Relaxed structures: β-In0.25Ga1.75O3/β-Al0.5In0.25Ga1.25O3 on β-Al0.25In0.25Ga1.5O3(010)

Each layer is strained to the substrate's lattice, and an alloy is one ordered cell. In a superlattice, the layers' middles were held while the interfaces relaxed.

A superlattice of the two layers (7 Al, 42 Ga, 7 In and 84 O atoms), relaxed in r2SCAN:
140
Lattice="5.838 0 0 -2.8594 12.0453 0 0 0 21.4673" pbc="T T T"
Ga 4.344 1.001 0.013
O 2.718 1.93 0.045
O 0.2 9.991 0.039
Ga -1.426 10.935 0.01
O 0.154 1.827 0.052
O 2.775 10.081 0.055
Al 1.328 1.798 1.54
O 1.482 3.801 1.513
O 4.394 4.016 1.511
Ga 0.064 5.006 1.507
Ga 2.989 7.271 1.506
O -1.199 8.062 1.513
O 1.394 8.229 1.522
Al 1.574 10.152 1.541
O -1.386 11.982 1.522
O 1.45 11.995 1.523
Ga 4.352 0.999 3.039
O 0.175 1.811 3.045
O 2.705 1.919 3.042
In 2.993 4.105 3.034
O 0.154 6.043 3.034
O 2.94 6.245 3.034
Ga 0.006 8.007 3.035
O 0.213 10.006 3.04
O 2.753 10.1 3.047
Ga -1.433 10.937 3.039
Al 1.313 1.788 4.557
O 1.474 3.789 4.557
O 4.396 4.003 4.557
Ga 0.06 5.004 4.557
Ga 2.991 7.275 4.557
O -1.201 8.077 4.557
O 1.397 8.241 4.557
Al 1.582 10.165 4.557
O -1.389 11.976 4.557
O 1.452 12.004 4.557
Ga 4.35 0.999 6.076
O 0.175 1.807 6.076
O 2.704 1.916 6.076
In 2.99 4.096 6.076
O 0.154 6.049 6.076
O 2.939 6.24 6.076
Ga 0.007 8.018 6.076
O 0.214 10.01 6.076
O 2.752 10.102 6.076
Ga -1.433 10.939 6.076
Al 1.323 1.79 7.578
O 1.48 3.798 7.599
O 4.395 4.021 7.597
Ga 0.065 5.008 7.6
Ga 2.992 7.272 7.601
O -1.202 8.079 7.6
O 1.395 8.237 7.595
Al 1.58 10.155 7.588
O -1.391 11.97 7.6
O 1.445 11.991 7.589
Ga 4.336 0.981 9.107
O 0.141 1.823 9.058
O 2.716 1.928 9.066
In 3.003 4.109 9.125
O 0.148 6.053 9.123
O 2.939 6.25 9.129
Ga 0.002 8.01 9.125
O 0.211 10.001 9.118
O 2.742 10.096 9.111
Ga -1.44 10.919 9.11
Ga 1.289 1.806 10.627
O 1.39 8.231 10.644
Al 1.57 10.149 10.625
O -1.389 11.933 10.646
O 1.451 12.002 10.645
O 1.498 3.859 10.656
O 4.402 4.016 10.656
Ga 0.056 5.033 10.659
Ga 2.986 7.273 10.66
O -1.201 8.064 10.654
O 0.199 9.987 12.136
O 2.763 10.076 12.123
Ga 4.329 0.982 12.175
O 0.119 1.843 12.18
O 2.727 1.939 12.185
In 3.012 4.112 12.194
O 0.138 6.054 12.194
O 2.942 6.252 12.192
Ga -0.009 8.007 12.188
Ga -1.433 10.915 12.174
O 4.307 0 13.734
Ga 1.305 1.808 13.722
O 1.508 3.865 13.733
O 4.401 4.029 13.734
Ga 0.063 5.031 13.732
Ga 2.992 7.255 13.734
O -1.207 8.071 13.729
O 1.373 8.176 13.725
Ga 1.599 10.144 13.713
O -1.398 11.917 13.723
Ga 4.34 1.005 15.277
O 0.133 1.853 15.277
O 2.731 1.947 15.277
In 3.016 4.122 15.277
O 0.134 6.04 15.277
O 2.945 6.253 15.277
Ga -0.018 7.988 15.277
O 0.185 9.972 15.277
O 2.797 10.054 15.277
Ga -1.422 10.931 15.277
O 4.312 0.005 16.824
Ga 1.31 1.818 16.824
O 1.511 3.869 16.824
O 4.398 4.027 16.824
Ga 0.061 5.03 16.824
Ga 2.989 7.252 16.824
O -1.205 8.051 16.824
O 1.369 8.166 16.824
Ga 1.59 10.139 16.824
O -1.389 11.93 16.824
Ga 4.338 1.005 18.371
O 0.133 1.85 18.377
O 2.728 1.943 18.375
In 3.013 4.112 18.369
O 0.134 6.046 18.368
O 2.944 6.248 18.368
Ga -0.016 7.998 18.368
O 0.188 9.976 18.374
O 2.797 10.056 18.379
Ga -1.42 10.93 18.371
O 4.315 0.014 19.922
Ga 1.293 1.806 19.94
O 1.501 3.857 19.913
O 4.4 4.014 19.911
Ga 0.057 5.029 19.908
Ga 2.992 7.255 19.907
O -1.206 8.067 19.914
O 1.375 8.18 19.922
Ga 1.604 10.154 19.94
O -1.392 11.922 19.921
In 3.003 4.107 21.447
O 0.144 6.045 21.448
O 2.942 6.246 21.446
Ga -0.005 8.004 21.45
